Relaxed structures: P63/mmc Mg(0001) on Pnnm Zr2Se(010)

16 cells of Mg(0001) on 3 of Zr2Se(010), with [1-100] along [001]; the film is strained by +0.8% and −0.3% in the plane and +0.0% along its normal. The learned potential PET-MAD placed the film on the substrate, for up to three pairs of terminations. DFT then relaxed up to 6 Å on each side of the interface, with the rest of the substrate held and the rest of the film rigid, and the same atoms of each slab alone.

The interface (Mg80Se36Zr72), relaxed in r2SCAN+rVV10:
188
Lattice="10.8539 0 0 0 12.6612 0 0 0 40.96" pbc="T T F"
Se 3.613 10.351 6.816
Se 7.231 10.351 6.816
Se 10.848 10.351 6.816
Zr 0.002 0.288 7.623
Zr 3.62 0.288 7.623
Zr 7.238 0.288 7.623
Se 0.002 3.145 7.84
Se 3.62 3.145 7.84
Se 7.238 3.145 7.84
Zr 1.805 5.255 7.938
Zr 5.423 5.255 7.938
Zr 9.041 5.255 7.938
Zr 3.616 7.887 7.991
Zr 7.235 7.887 7.991
Zr 10.852 7.887 7.991
Zr 1.807 10.755 8.845
Zr 5.425 10.755 8.845
Zr 9.043 10.755 8.845
Zr 1.812 1.885 9.535
Zr 5.43 1.885 9.535
Zr 9.048 1.885 9.535
Zr 0 4.743 10.342
Zr 3.618 4.743 10.342
Zr 7.236 4.743 10.342
Zr 1.811 7.349 10.391
Zr 5.429 7.349 10.391
Zr 9.047 7.349 10.391
Se 0 9.406 10.447
Se 3.618 9.406 10.447
Se 7.236 9.406 10.447
Zr 3.615 12.242 10.932
Zr 7.233 12.242 10.932
Zr 10.851 12.242 10.932
Se 0.002 2.306 11.574
Se 3.62 2.306 11.574
Se 7.238 2.306 11.574
Se 1.809 5.33 12.431
Se 5.427 5.33 12.431
Se 9.045 5.33 12.431
Zr 1.809 10.121 12.374
Zr 5.427 10.121 12.374
Zr 9.045 10.121 12.374
Zr 0 7.318 13.057
Zr 3.618 7.318 13.057
Zr 7.236 7.318 13.057
Zr 1.809 0.988 13.162
Zr 5.427 0.988 13.162
Zr 9.045 0.988 13.162
Zr 0 3.791 13.844
Zr 3.618 3.791 13.844
Zr 7.236 3.791 13.844
Se 0 11.661 13.787
Se 3.618 11.661 13.787
Se 7.236 11.661 13.787
Se 1.809 8.645 14.67
Se 5.427 8.645 14.67
Se 9.045 8.645 14.67
Zr 1.809 5.917 15.318
Zr 5.427 5.917 15.318
Zr 9.045 5.917 15.318
Zr 0 1.059 15.793
Zr 3.618 1.059 15.793
Zr 7.236 1.059 15.793
Se 1.809 3.115 15.8
Se 5.427 3.115 15.8
Se 9.045 3.115 15.8
Zr 1.809 11.109 15.853
Zr 5.427 11.109 15.853
Zr 9.045 11.109 15.853
Zr 0 8.244 16.73
Zr 3.602 8.225 16.702
Zr 7.253 8.226 16.702
Zr 3.612 4.411 17.436
Zr 7.249 4.408 17.435
Zr 10.85 4.423 17.425
Zr 1.823 1.474 18.21
Zr 5.429 1.458 18.242
Zr 9.034 1.481 18.216
Se 5.431 9.492 18.327
Zr 0 11.53 18.306
Se 1.805 9.523 18.446
Zr 3.645 11.532 18.358
Zr 7.212 11.531 18.357
Se 9.047 9.52 18.453
Zr 5.435 6.666 18.727
Zr 1.808 6.707 18.807
Zr 9.044 6.705 18.809
Se 1.792 3.929 19.416
Se 5.439 3.902 19.415
Se 9.057 3.941 19.446
Se 0.013 0.84 20.204
Se 7.247 0.844 20.294
Se 3.601 0.854 20.306
Zr 3.673 8.855 20.332
Zr 7.18 8.848 20.361
Zr 0 8.871 20.49
Zr 1.779 11.497 20.912
Zr 9.088 11.5 20.909
Zr 3.623 5.115 21.027
Zr 7.214 5.11 21.102
Zr 0.032 5.218 21.072
Zr 5.428 11.565 21.12
Se 5.404 7.095 21.479
Zr 9.139 2.328 21.574
Zr 1.707 2.395 21.59
Zr 5.435 2.4 21.614
Se 8.98 7.136 21.602
Se 1.907 7.169 21.622
Mg 2.76 9.385 23.405
Mg 8.255 9.397 23.371
Mg 0.059 10.649 23.461
Mg 8.07 12.519 23.621
Mg 0.036 0.935 23.74
Mg 2.847 12.453 23.66
Mg 10.739 3.887 23.814
Mg 5.346 4.668 23.763
Mg 0.039 7.536 23.811
Mg 2.403 5.609 23.852
Mg 7.711 2.977 23.994
Mg 8.313 5.872 23.963
Mg 5.625 7.707 23.967
Mg 5.553 10.666 24.009
Mg 3.113 2.777 24.115
Mg 5.461 0.98 24.194
Mg 3.571 7.525 26.233
Mg 9.094 10.755 26.226
Mg 9.039 7.602 26.349
Mg 0.933 9.131 26.302
Mg 9.047 1.246 26.359
Mg 0.976 2.747 26.436
Mg 0.826 5.922 26.413
Mg 6.347 5.938 26.447
Mg 3.643 10.696 26.393
Mg 0.937 12.234 26.384
Mg 6.226 2.809 26.532
Mg 9.041 4.327 26.507
Mg 3.612 4.419 26.545
Mg 6.376 9.125 26.503
Mg 3.615 1.123 26.574
Mg 6.426 12.241 26.553
Mg 0.023 1.2 29.009
Mg 5.45 1.2 29.009
Mg 2.737 2.783 29.009
Mg 8.164 2.783 29.009
Mg 0.023 4.365 29.009
Mg 5.45 4.365 29.009
Mg 2.737 5.948 29.009
Mg 8.164 5.948 29.009
Mg 0.023 7.531 29.009
Mg 5.45 7.531 29.009
Mg 2.737 9.113 29.009
Mg 8.164 9.113 29.009
Mg 0.023 10.696 29.009
Mg 5.45 10.696 29.009
Mg 2.737 12.279 29.009
Mg 8.164 12.279 29.009
Mg 3.633 1.197 31.603
Mg 9.06 1.197 31.603
Mg 0.919 2.779 31.603
Mg 6.346 2.779 31.603
Mg 3.633 4.362 31.603
Mg 9.06 4.362 31.603
Mg 0.919 5.944 31.603
Mg 6.346 5.944 31.603
Mg 3.633 7.527 31.603
Mg 9.06 7.527 31.603
Mg 0.919 9.11 31.603
Mg 6.346 9.11 31.603
Mg 3.633 10.693 31.603
Mg 9.06 10.693 31.603
Mg 0.919 12.275 31.603
Mg 6.346 12.275 31.603
Mg 0.024 1.2 34.217
Mg 5.451 1.2 34.217
Mg 2.738 2.783 34.217
Mg 8.165 2.783 34.217
Mg 0.024 4.365 34.217
Mg 5.451 4.365 34.217
Mg 2.738 5.948 34.217
Mg 8.165 5.948 34.217
Mg 0.024 7.531 34.217
Mg 5.451 7.531 34.217
Mg 2.738 9.113 34.217
Mg 8.165 9.113 34.217
Mg 0.024 10.696 34.217
Mg 5.451 10.696 34.217
Mg 2.738 12.278 34.217
Mg 8.165 12.278 34.217

The strained slab of P63/mmc Mg(0001) alone (Mg80), relaxed in r2SCAN+rVV10:
80
Lattice="10.8539 0 0 0 12.6612 0 0 0 24" pbc="T T F"
Mg 0.028 1.152 6.795
Mg 5.455 1.153 6.796
Mg 2.743 2.734 6.799
Mg 8.167 2.735 6.797
Mg 0.028 4.318 6.797
Mg 5.455 4.316 6.799
Mg 2.74 5.9 6.798
Mg 8.169 5.9 6.796
Mg 0.027 7.482 6.796
Mg 5.454 7.481 6.799
Mg 2.74 9.066 6.796
Mg 8.169 9.065 6.798
Mg 0.028 10.648 6.798
Mg 5.453 10.649 6.796
Mg 2.74 12.231 6.797
Mg 8.168 12.229 6.794
Mg 9.056 1.148 9.408
Mg 3.63 1.151 9.409
Mg 0.914 2.732 9.41
Mg 6.341 2.731 9.41
Mg 3.627 4.317 9.41
Mg 9.054 4.314 9.409
Mg 0.912 5.897 9.41
Mg 6.342 5.897 9.41
Mg 3.626 7.481 9.411
Mg 9.054 7.479 9.409
Mg 0.912 9.063 9.408
Mg 6.34 9.063 9.408
Mg 3.627 10.646 9.411
Mg 9.055 10.646 9.411
Mg 0.916 12.23 9.41
Mg 6.342 12.227 9.409
Mg 0.028 1.151 11.998
Mg 5.455 1.151 11.998
Mg 2.742 2.734 11.998
Mg 8.169 2.734 11.998
Mg 0.028 4.316 11.998
Mg 5.455 4.316 11.998
Mg 2.742 5.899 11.998
Mg 8.169 5.899 11.998
Mg 0.028 7.482 11.998
Mg 5.455 7.482 11.998
Mg 2.742 9.064 11.998
Mg 8.169 9.064 11.998
Mg 0.028 10.647 11.998
Mg 5.455 10.647 11.998
Mg 2.742 12.23 11.998
Mg 8.169 12.23 11.998
Mg 3.638 1.148 14.592
Mg 9.064 1.148 14.592
Mg 0.924 2.73 14.592
Mg 6.351 2.73 14.592
Mg 3.638 4.313 14.592
Mg 9.064 4.313 14.592
Mg 0.924 5.895 14.592
Mg 6.351 5.895 14.592
Mg 3.638 7.478 14.592
Mg 9.064 7.478 14.592
Mg 0.924 9.061 14.592
Mg 6.351 9.061 14.592
Mg 3.638 10.643 14.592
Mg 9.064 10.643 14.592
Mg 0.924 12.226 14.592
Mg 6.351 12.226 14.592
Mg 0.029 1.151 17.206
Mg 5.456 1.151 17.206
Mg 2.743 2.734 17.206
Mg 8.17 2.734 17.206
Mg 0.029 4.316 17.206
Mg 5.456 4.316 17.206
Mg 2.743 5.899 17.206
Mg 8.17 5.899 17.206
Mg 0.029 7.482 17.206
Mg 5.456 7.482 17.206
Mg 2.743 9.064 17.206
Mg 8.17 9.064 17.206
Mg 0.029 10.647 17.206
Mg 5.456 10.647 17.206
Mg 2.743 12.229 17.206
Mg 8.17 12.229 17.206

The interface (Mg80Se36Zr72), relaxed in r2SCAN+rVV10:
188
Lattice="10.8539 0 0 0 12.6612 0 0 0 40.32" pbc="T T F"
Se 1.809 5.531 6.582
Se 5.427 5.531 6.582
Se 9.045 5.531 6.582
Zr 1.809 10.104 6.755
Zr 5.427 10.104 6.755
Zr 9.045 10.104 6.755
Zr 0.001 7.472 7.3
Zr 3.619 7.472 7.3
Zr 7.237 7.472 7.3
Zr 1.809 1.311 7.66
Zr 5.427 1.311 7.66
Zr 9.045 1.311 7.66
Se -0.001 11.883 7.826
Se 3.617 11.883 7.826
Se 7.235 11.883 7.826
Zr -0.001 3.945 7.941
Zr 3.617 3.945 7.941
Zr 7.235 3.945 7.941
Se 1.809 8.696 8.916
Se 5.427 8.696 8.916
Se 9.045 8.696 8.916
Zr 1.811 5.966 9.486
Zr 5.428 5.966 9.486
Zr 9.046 5.966 9.486
Se 1.809 3.145 9.853
Se 5.427 3.145 9.853
Se 9.045 3.145 9.853
Zr 0 1.115 10.003
Zr 3.618 1.115 10.003
Zr 7.236 1.115 10.003
Zr 1.809 11.163 9.991
Zr 5.427 11.163 9.991
Zr 9.045 11.163 9.991
Zr -0.001 8.203 10.89
Zr 3.617 8.203 10.89
Zr 7.235 8.203 10.89
Zr 0 4.44 11.584
Zr 3.618 4.44 11.584
Zr 7.236 4.44 11.584
Zr 1.809 1.552 12.422
Zr 5.427 1.552 12.422
Zr 9.045 1.552 12.422
Se 1.809 9.546 12.476
Se 5.427 9.546 12.476
Se 9.045 9.546 12.476
Zr 0 11.602 12.483
Zr 3.618 11.602 12.483
Zr 7.236 11.602 12.483
Zr 1.809 6.744 12.958
Zr 5.427 6.744 12.958
Zr 9.045 6.744 12.958
Se 1.809 4.016 13.605
Se 5.427 4.016 13.605
Se 9.045 4.016 13.605
Zr 0 8.87 14.431
Zr 3.618 8.87 14.431
Zr 7.236 8.87 14.431
Se 0 1 14.488
Se 3.618 1 14.488
Se 7.236 1 14.488
Zr 1.809 11.673 15.114
Zr 5.427 11.673 15.114
Zr 9.045 11.673 15.114
Zr 0 5.343 15.219
Zr 3.618 5.343 15.219
Zr 7.236 5.343 15.219
Se 1.809 7.331 15.845
Se 5.427 7.331 15.845
Se 9.045 7.331 15.845
Zr 1.809 2.54 15.901
Zr 5.427 2.54 15.901
Zr 9.045 2.54 15.901
Se 3.633 10.337 16.702
Se 7.236 10.348 16.72
Se 10.84 10.337 16.7
Zr 7.239 0.421 17.347
Zr 0.023 0.427 17.354
Zr 3.591 0.423 17.351
Se 0.006 3.313 17.788
Se 3.612 3.304 17.79
Se 7.236 3.28 17.776
Zr 5.422 5.322 17.883
Zr 9.048 5.329 17.888
Zr 3.624 7.886 17.934
Zr 7.233 7.908 17.922
Zr 10.851 7.883 17.936
Zr 1.812 5.352 17.959
Zr 1.808 10.68 18.694
Zr 5.423 10.802 18.709
Zr 9.051 10.784 18.714
Zr 5.405 1.936 19.342
Zr 1.806 2.043 19.418
Zr 9.068 1.952 19.351
Zr 7.233 4.822 20.271
Zr 3.673 4.841 20.417
Zr 10.801 4.853 20.422
Se 3.625 9.496 20.365
Se 10.85 9.48 20.369
Se 7.231 9.598 20.378
Zr 8.953 7.448 20.516
Zr 5.503 7.456 20.504
Zr 1.821 7.38 20.673
Zr 0.158 12.298 20.735
Zr 3.437 12.297 20.753
Zr 7.274 12.352 20.83
Se 7.227 2.332 21.273
Se 3.673 2.27 21.401
Se 10.803 2.286 21.411
Mg 4.504 9.938 23.029
Mg 9.894 9.926 23.024
Mg 1.781 5.209 23.172
Mg 4.338 6.745 23.215
Mg 10.091 6.783 23.249
Mg 7.242 8.393 23.203
Mg 1.787 1.756 23.306
Mg 7.2 5.452 23.283
Mg 9.816 3.762 23.446
Mg 1.785 11.439 23.414
Mg 9.772 0.286 23.493
Mg 4.606 3.687 23.48
Mg 4.584 0.324 23.556
Mg 1.809 8.402 23.653
Mg 7.184 11.411 23.738
Mg 7.212 1.877 23.772
Mg 5.4 8.365 25.84
Mg 10.779 2 25.945
Mg 2.629 3.596 25.882
Mg 8.151 6.78 25.948
Mg 2.662 0.417 26.031
Mg 5.335 2.018 26.049
Mg 8.084 3.663 26.006
Mg 0.002 5.233 25.958
Mg 5.408 5.256 25.993
Mg 2.706 6.739 26.009
Mg 10.831 8.357 26.021
Mg 8.154 9.89 26.036
Mg 2.743 9.963 26.024
Mg 10.841 11.467 26.001
Mg 5.397 11.49 26.133
Mg 8.123 0.373 26.159
Mg 4.506 0.435 28.578
Mg 9.933 0.435 28.578
Mg 1.793 2.018 28.578
Mg 7.22 2.018 28.578
Mg 4.506 3.601 28.578
Mg 9.933 3.601 28.578
Mg 1.793 5.183 28.578
Mg 7.22 5.183 28.578
Mg 4.506 6.766 28.578
Mg 9.933 6.766 28.578
Mg 1.793 8.349 28.578
Mg 7.22 8.349 28.578
Mg 4.506 9.931 28.578
Mg 9.933 9.931 28.578
Mg 1.793 11.514 28.578
Mg 7.22 11.514 28.578
Mg 2.689 0.432 31.172
Mg 8.116 0.432 31.172
Mg 5.402 2.015 31.172
Mg 10.829 2.015 31.172
Mg 2.689 3.597 31.172
Mg 8.116 3.597 31.172
Mg 5.402 5.18 31.172
Mg 10.829 5.18 31.172
Mg 2.689 6.763 31.172
Mg 8.116 6.763 31.172
Mg 5.402 8.345 31.172
Mg 10.829 8.345 31.172
Mg 2.689 9.928 31.172
Mg 8.116 9.928 31.172
Mg 5.402 11.51 31.172
Mg 10.829 11.51 31.172
Mg 4.508 0.435 33.786
Mg 9.934 0.435 33.786
Mg 1.794 2.018 33.786
Mg 7.221 2.018 33.786
Mg 4.508 3.601 33.786
Mg 9.934 3.601 33.786
Mg 1.794 5.183 33.786
Mg 7.221 5.183 33.786
Mg 4.508 6.766 33.786
Mg 9.934 6.766 33.786
Mg 1.794 8.349 33.786
Mg 7.221 8.349 33.786
Mg 4.508 9.931 33.786
Mg 9.934 9.931 33.786
Mg 1.794 11.514 33.786
Mg 7.221 11.514 33.786
